Relaxed surfaces of SBi4 (R-3m)

Miller indices refer to the conventional cell with roughly a = 3.5 Å, c = 41.1 Å. A slab's termination, or an adsorbate's site, needn't be the most stable one. Unless it was free, the lattice is the bulk crystal's, which may come from another functional.

A (0 1 -1 11) slab (24 Bi and 6 S atoms), relaxed in r2SCAN with the first 10 atoms held:
30
Lattice="3.5057 0 0 1.7528 17.9849 0 0 0 27.3573" pbc="T T F"
Bi 3.506 16.804 11.999
Bi 1.753 12.268 12.29
S 3.506 1.072 12.486
Bi 3.506 7.862 12.683
Bi 1.753 3.326 12.974
Bi 1.753 14.925 14.384
Bi 3.506 10.389 14.674
S 3.506 17.178 14.871
Bi 1.753 5.982 15.067
Bi 3.506 1.446 15.358
S 3.507 4.333 7.06
Bi 1.754 2.313 7.395
Bi 1.751 15.232 7.409
Bi 1.75 7.375 8.001
Bi 3.511 11.158 8.069
Bi 1.748 17.726 9.087
Bi 3.503 5.13 9.636
Bi 3.508 13.742 9.675
S 1.751 2.949 9.86
Bi 1.756 9.507 10.221
Bi 1.749 8.743 17.136
S 1.754 15.301 17.498
Bi 3.504 4.509 17.682
Bi 3.508 13.12 17.721
Bi 1.757 0.524 18.271
Bi 3.5 7.092 19.288
Bi 1.756 10.876 19.356
Bi 1.754 3.019 19.948
Bi 1.752 15.938 19.962
S 3.505 13.917 20.297
